Relaxed surfaces of TiMo4 (I4/m)

Miller indices refer to the conventional cell with roughly a = 7.0 Å, c = 3.1 Å. A slab's termination, or an adsorbate's site, needn't be the most stable one. Unless it was free, the lattice is the bulk crystal's, which may come from another functional.

A (121) slab (24 Mo and 6 Ti atoms), relaxed in r2SCAN:
30
Lattice="5.2263 0 0 1.4153 6.7109 0 0 0 25.8658" pbc="T T F"
Ti 4.779 2.702 7.387
Mo 1.975 4.045 7.437
Mo 4.24 5.407 7.437
Mo 2.34 1.319 7.453
Mo 6.627 6.663 7.474
Mo 3.796 0.696 9.563
Mo 0.956 1.994 9.603
Mo 3.301 3.358 9.586
Ti 5.696 4.693 9.585
Mo 2.865 6.041 9.591
Ti 0.005 0.002 11.836
Mo 2.405 1.342 11.817
Mo 4.742 2.701 11.807
Mo 1.895 4.003 11.843
Mo 4.241 5.366 11.828
Mo 3.765 0.663 14.049
Ti 0.939 2.004 14.03
Mo 3.344 3.35 14.038
Mo 5.69 4.713 14.023
Mo 2.843 6.016 14.059
Mo 5.214 0.012 16.263
Mo 2.374 1.309 16.303
Mo 4.72 2.675 16.275
Ti 1.89 4.023 16.28
Mo 4.284 5.359 16.279
Mo 3.829 0.686 18.413
Mo 0.958 2.054 18.392
Mo 3.345 3.309 18.429
Mo 5.61 4.671 18.429
Ti 2.806 6.014 18.479

A (310) slab (24 Mo and 6 Ti atoms), relaxed in r2SCAN:
30
Lattice="3.1405 0 0 1.5702 11.1464 0 0 0 25.9051" pbc="T T F"
Ti 3.14 2.236 7.403
Mo 1.57 8.937 7.441
Mo 1.57 4.528 7.454
Mo 3.14 6.716 7.495
Mo 3.14 11.04 7.46
Mo 3.14 0.019 9.59
Mo 1.57 2.231 9.602
Mo 3.14 4.46 9.567
Mo 1.57 6.67 9.63
Ti 3.14 8.919 9.631
Mo 1.57 0 11.821
Mo 3.14 2.192 11.841
Ti 1.57 4.445 11.834
Mo 3.14 6.712 11.839
Mo 1.57 8.937 11.881
Mo 1.57 6.668 14.024
Ti 3.14 0.014 14.071
Mo 1.57 2.267 14.064
Mo 3.14 4.459 14.084
Mo 3.14 8.893 14.066
Mo 3.14 2.228 16.303
Mo 1.57 4.439 16.315
Ti 3.14 6.686 16.274
Mo 1.57 8.935 16.275
Mo 3.14 11.145 16.338
Mo 3.14 4.565 18.445
Mo 3.14 8.889 18.41
Ti 1.57 2.223 18.502
Mo 1.57 6.668 18.464
Mo 1.57 11.077 18.451

A (110) slab (12 Mo and 3 Ti atoms), relaxed in r2SCAN with the first 5 atoms held:
15
Lattice="3.1405 0 0 1.5702 4.9848 0 0 0 28.655" pbc="T T F"
Ti 1.57 0 12.335
Mo 3.14 2.025 13.334
Mo 1.57 3.985 14.36
Mo 1.57 1 15.294
Mo 3.14 2.959 16.32
Ti 3.143 0.056 7.485
Mo 1.572 1.988 8.391
Mo 3.141 3.991 9.355
Mo 3.141 1.014 10.321
Mo 1.571 2.967 11.341
Ti 1.571 4.979 17.34
Mo 1.57 2.019 18.3
Mo 3.14 3.956 19.367
Mo 3.141 1.023 20.306
Mo 1.571 2.843 21.126

A (321) slab (28 Mo and 7 Ti atoms), relaxed in r2SCAN:
35
Lattice="5.2263 0 0 -2.3589 8.9959 0 0 0 25.9335" pbc="T T F"
Mo 0.998 1.885 7.653
Mo 2.407 4.141 7.854
Ti -1.406 6.552 8.062
Mo 0.151 8.847 8.405
Mo 3.815 2.132 8.696
Mo 0.029 4.384 8.985
Mo 1.375 6.66 9.299
Ti -2.328 8.967 9.561
Mo 1.449 2.284 10.014
Mo 2.851 4.594 10.27
Mo -0.942 6.87 10.627
Mo 2.835 0.169 10.943
Ti 4.28 2.489 11.331
Mo 0.515 4.795 11.648
Mo 1.914 7.102 11.931
Mo 0.478 0.367 12.309
Mo 1.885 2.665 12.668
Ti 3.339 4.987 12.967
Mo -0.433 7.309 13.265
Mo 3.332 0.611 13.624
Mo -0.462 2.872 14.002
Mo 0.938 5.179 14.286
Ti 2.398 7.485 14.602
Mo 0.976 0.809 14.991
Mo 2.395 3.104 15.306
Mo -1.399 5.38 15.663
Mo 0.003 7.69 15.92
Ti 3.78 1.007 16.372
Mo 0.077 3.314 16.635
Mo 1.423 5.59 16.949
Mo 2.863 7.842 17.237
Mo 1.301 1.127 17.528
Ti 2.858 3.422 17.871
Mo -0.955 5.833 18.08
Mo 0.454 8.088 18.28

A (130) slab (24 Mo and 6 Ti atoms), relaxed in r2SCAN:
30
Lattice="3.1405 0 0 1.5702 11.1464 0 0 0 27.5758" pbc="T T F"
Mo 3.14 0.325 7.531
Mo 3.14 3.524 7.98
Ti 3.14 6.719 8.299
Mo 3.14 9.866 8.591
Mo 1.57 1.79 9.1
Mo 1.57 4.886 9.561
Mo 1.57 8.043 9.961
Ti 3.14 0.018 10.461
Mo 3.14 3.108 10.925
Mo 3.14 6.258 11.307
Mo 3.14 9.334 11.78
Mo 1.57 1.371 12.266
Ti 1.57 4.468 12.702
Mo 1.57 7.559 13.089
Mo 1.57 10.717 13.531
Mo 3.14 2.659 14.045
Mo 3.14 5.816 14.486
Ti 3.14 8.908 14.874
Mo 1.57 0.858 15.31
Mo 1.57 4.042 15.796
Mo 1.57 7.117 16.268
Mo 1.57 10.267 16.651
Ti 3.14 2.211 17.114
Mo 3.14 5.333 17.614
Mo 3.14 8.489 18.015
Mo 1.57 0.439 18.476
Mo 1.57 3.51 18.985
Ti 1.57 6.657 19.277
Mo 1.57 9.851 19.596
Mo 3.14 1.904 20.045

A (101) slab (20 Mo and 5 Ti atoms), relaxed in r2SCAN:
25
Lattice="5.2263 0 0 0.4718 5.205 0 0 0 28.4531" pbc="T T F"
Mo 4.695 2.457 7.548
Mo 2.527 1.306 8.041
Ti 0.021 0.039 8.472
Mo 3.325 4.031 9.037
Mo 0.95 2.763 9.586
Mo 3.793 1.599 10.241
Mo 1.454 0.366 10.789
Ti 4.764 4.35 11.359
Mo 2.366 3.14 11.931
Mo 5.256 1.894 12.498
Mo 2.859 0.735 13.092
Mo 0.989 4.7 13.668
Ti 3.811 3.481 14.227
Mo 1.407 2.263 14.785
Mo 4.291 1.022 15.361
Mo 2.366 5.068 15.956
Mo 5.256 3.823 16.522
Ti 2.858 2.612 17.095
Mo 0.469 1.391 17.664
Mo 3.357 0.159 18.212
Mo 1.446 4.199 18.867
Mo 4.297 2.931 19.416
Ti 1.903 1.718 19.981
Mo 4.623 0.451 20.412
Mo 2.927 4.505 20.906

A (231) slab (56 Mo and 14 Ti atoms), relaxed in r2SCAN:
70
Lattice="5.2263 0 0 -0.5085 17.9917 0 0 0 26.3187" pbc="T T F"
Ti -0.501 17.894 7.535
Mo -0.03 7.53 7.891
Mo 2.318 16.565 7.878
Mo -0.047 15.35 8.146
Mo 2.881 6.341 8.205
Mo 0.462 5.156 8.397
Mo 2.816 14.141 8.395
Mo 3.45 3.836 8.691
Mo 0.542 12.813 8.728
Ti 1.039 2.519 8.967
Ti 3.349 11.514 8.967
Mo 3.8 1.205 9.334
Mo 0.903 10.234 9.359
Mo 3.778 8.866 9.676
Mo 0.909 17.864 9.702
Mo 1.375 7.594 9.982
Mo 3.74 16.582 10.024
Mo 4.271 6.272 10.383
Mo 1.399 15.264 10.379
Ti 1.892 4.979 10.675
Ti 4.249 13.972 10.687
Mo 4.738 3.68 10.988
Mo 1.861 12.679 10.99
Mo 2.388 2.369 11.32
Mo 4.738 11.362 11.316
Mo -0.005 1.106 11.623
Mo 2.355 10.094 11.596
Mo 0.006 8.776 11.992
Mo 2.359 17.776 12.01
Ti 2.83 7.486 12.36
Ti -0.042 16.478 12.367
Mo 0.422 6.174 12.695
Mo 2.772 15.174 12.701
Mo 3.309 4.861 13.027
Mo 0.44 13.857 13.024
Mo 0.937 3.597 13.292
Mo 3.297 12.593 13.294
Mo 3.824 2.284 13.623
Mo 0.966 11.276 13.618
Ti 1.416 0.972 13.959
Ti 3.78 9.973 13.952
Mo 1.378 8.674 14.309
Mo 3.731 17.675 14.326
Mo 4.251 7.353 14.695
Mo 1.383 16.356 14.723
Mo 1.858 6.089 14.999
Mo 4.226 15.088 15.002
Mo 4.734 4.779 15.331
Mo 1.876 13.771 15.328
Ti 2.354 3.48 15.644
Ti 4.715 12.478 15.632
Mo -0.025 2.187 15.936
Mo 2.339 11.186 15.94
Mo 2.871 0.864 16.337
Mo -0.003 9.868 16.295
Mo 2.828 8.586 16.617
Mo -0.04 17.584 16.643
Mo 0.446 7.253 16.985
Mo 2.835 16.216 16.96
Ti 3.207 5.94 17.352
Ti 0.389 14.936 17.352
Mo 0.796 4.623 17.628
Mo 3.195 13.637 17.591
Mo 3.784 3.303 17.922
Mo 0.921 12.309 17.923
Mo 1.365 2.118 18.113
Mo 3.785 11.1 18.173
Mo 4.276 0.928 18.428
Mo 1.419 9.885 18.441
Ti 4.238 8.556 18.783

A (411) slab (28 Mo and 7 Ti atoms), relaxed in r2SCAN:
35
Lattice="6.8585 0 0 1.466 7.577 0 0 0 24.8867" pbc="T T F"
Mo 1.568 5.024 7.635
Mo 2.826 0.727 7.904
Ti 5.81 4.162 8.029
Mo 1.802 7.509 8.337
Mo 3.212 3.253 8.638
Mo 6.188 6.717 8.877
Mo 0.739 2.465 9.154
Ti 3.657 5.847 9.41
Mo 5.061 1.663 9.636
Mo 1.1 5.024 10.032
Mo 2.545 0.816 10.348
Mo 5.458 4.186 10.627
Ti 0.012 0 10.929
Mo 2.905 3.372 11.21
Mo 5.787 6.73 11.536
Mo 7.248 2.573 11.829
Mo 3.274 5.904 12.143
Ti 4.702 1.719 12.443
Mo 7.595 5.111 12.744
Mo 2.155 0.865 13.057
Mo 5.082 4.285 13.351
Mo 6.498 0.066 13.677
Ti 2.533 3.438 13.957
Mo 5.412 6.829 14.26
Mo 6.858 2.622 14.539
Mo 2.911 5.991 14.855
Mo 4.342 1.775 15.251
Ti 7.212 5.168 15.477
Mo 1.806 0.973 15.733
Mo 4.681 4.298 16.009
Mo 6.191 0.185 16.249
Mo 2.209 3.506 16.549
Ti 5.059 6.853 16.858
Mo 6.577 2.711 16.982
Mo 2.442 5.991 17.251

A (112) slab (28 Mo and 7 Ti atoms), relaxed in r2SCAN:
35
Lattice="5.2263 0 0 0 9.9697 0 0 0 24.9032" pbc="T T F"
Mo 3.677 8.899 7.548
Mo 4.645 2.058 7.836
Ti 0.473 4.974 8.068
Mo 1.565 8.014 8.353
Mo 2.481 0.972 8.559
Mo 3.365 3.918 8.859
Mo 4.293 7.02 9.154
Ti 5.205 9.967 9.448
Mo 0.956 2.962 9.712
Mo 1.951 5.972 10.015
Mo 2.827 8.961 10.382
Mo 3.792 2.023 10.667
Ti 4.771 4.971 10.933
Mo 0.489 7.938 11.255
Mo 1.453 1.012 11.557
Mo 2.356 3.994 11.862
Mo 3.321 7.002 12.168
Ti 4.283 0 12.452
Mo 0.018 2.968 12.736
Mo 0.983 5.976 13.042
Mo 1.886 8.957 13.346
Mo 2.85 2.032 13.648
Ti 3.794 4.999 13.97
Mo 4.773 7.946 14.236
Mo 0.512 1.009 14.521
Mo 1.388 3.997 14.889
Mo 2.383 7.008 15.191
Ti 3.361 0.003 15.456
Mo 4.272 2.95 15.749
Mo 5.2 6.052 16.044
Mo 0.858 8.997 16.345
Mo 1.775 1.956 16.55
Ti 2.866 4.996 16.835
Mo 3.921 7.912 17.067
Mo 4.888 1.07 17.355

A (110) slab (24 Mo and 6 Ti atoms), relaxed in r2SCAN:
30
Lattice="3.1405 0 0 0 9.9697 0 0 0 29.6545" pbc="T T F"
Ti 0 0.132 7.483
Mo 1.57 1.983 8.387
Mo 0 7.062 8.523
Mo 0 3.904 9.372
Mo 1.57 8.976 9.381
Mo 0 1.004 10.347
Mo 1.57 5.989 10.26
Mo 1.57 2.953 11.312
Mo 0 7.951 11.373
Ti 0 4.978 12.28
Ti 1.57 0.003 12.367
Mo 0 2.023 13.34
Mo 1.57 7.008 13.334
Mo 1.57 3.981 14.341
Mo 0 8.976 14.38
Mo 1.57 1.003 15.313
Mo 0 5.978 15.274
Mo 0 2.961 16.315
Mo 1.57 7.946 16.321
Ti 1.57 4.982 17.287
Ti 0 0.007 17.375
Mo 1.57 2.032 18.342
Mo 0 7.003 18.281
Mo 0 3.981 19.307
Mo 1.57 8.966 19.394
Mo 0 1.08 20.282
Mo 1.57 5.979 20.274
Mo 0 7.892 21.131
Mo 1.57 3.002 21.267
Ti 0 4.853 22.171

A (120) slab (28 Mo and 7 Ti atoms), relaxed in r2SCAN with the first 20 atoms held:
35
Lattice="3.1405 0 0 0 15.7634 0 0 0 25.722" pbc="T T F"
Mo 0 0.012 10.474
Mo 0 3.14 10.532
Mo 0 6.334 10.515
Ti 0 9.458 10.503
Mo 0 12.582 10.49
Mo 1.57 4.741 12.05
Mo 1.57 1.547 12.067
Mo 1.57 7.869 12.108
Mo 1.57 11.063 12.091
Ti 1.57 14.187 12.079
Mo 0 6.276 13.643
Mo 0 9.47 13.626
Mo 0 0.029 13.668
Ti 0 3.153 13.655
Mo 0 12.598 13.684
Mo 1.57 4.758 15.244
Ti 1.57 7.882 15.232
Mo 1.57 11.005 15.219
Mo 1.57 14.199 15.203
Mo 1.57 1.564 15.261
Ti 0 0.08 7.461
Mo 0 12.621 7.533
Mo 0 9.338 7.564
Mo 1.57 7.911 8.855
Mo 1.57 11.028 8.883
Mo 1.57 14.181 8.929
Mo 1.57 1.557 8.959
Ti 1.57 4.742 9.035
Mo 0 0.031 16.606
Ti 0 12.535 16.701
Mo 0 3.223 16.83
Mo 0 6.303 16.842
Mo 0 9.409 16.886
Mo 1.57 4.667 18.185
Mo 1.57 7.978 18.171

A (100) slab (32 Mo and 8 Ti atoms), relaxed in r2SCAN:
40
Lattice="3.1405 0 0 0 14.0992 0 0 0 28.7992" pbc="T T F"
Ti 0 14.02 7.534
Mo 1.57 4.77 8.219
Mo 1.57 11.945 8.199
Mo 0 2.897 8.728
Mo 0 9.877 8.809
Mo 1.57 0.716 9.487
Mo 1.57 7.838 9.464
Mo 0 5.668 10.11
Mo 0 12.696 10.187
Ti 1.57 3.534 10.89
Ti 1.57 10.558 10.912
Mo 0 1.384 11.6
Mo 0 8.429 11.569
Mo 1.57 6.335 12.237
Mo 1.57 13.39 12.289
Mo 0 4.249 13.018
Mo 0 11.305 13.031
Mo 1.57 2.143 13.691
Mo 1.57 9.188 13.679
Ti 0 0.005 14.41
Ti 0 7.044 14.389
Mo 1.57 4.907 15.109
Mo 1.57 11.96 15.121
Mo 0 2.801 15.782
Mo 0 9.844 15.768
Mo 1.57 7.759 16.51
Mo 1.57 0.715 16.562
Mo 0 5.666 17.199
Mo 0 12.72 17.23
Ti 1.57 3.515 17.909
Ti 1.57 10.591 17.888
Mo 0 8.453 18.612
Mo 0 1.382 18.689
Mo 1.57 6.333 19.312
Mo 1.57 13.31 19.335
Mo 0 11.272 19.99
Mo 0 4.153 20.071
Mo 1.57 2.28 20.58
Mo 1.57 9.204 20.6
Ti 0 7.129 21.265
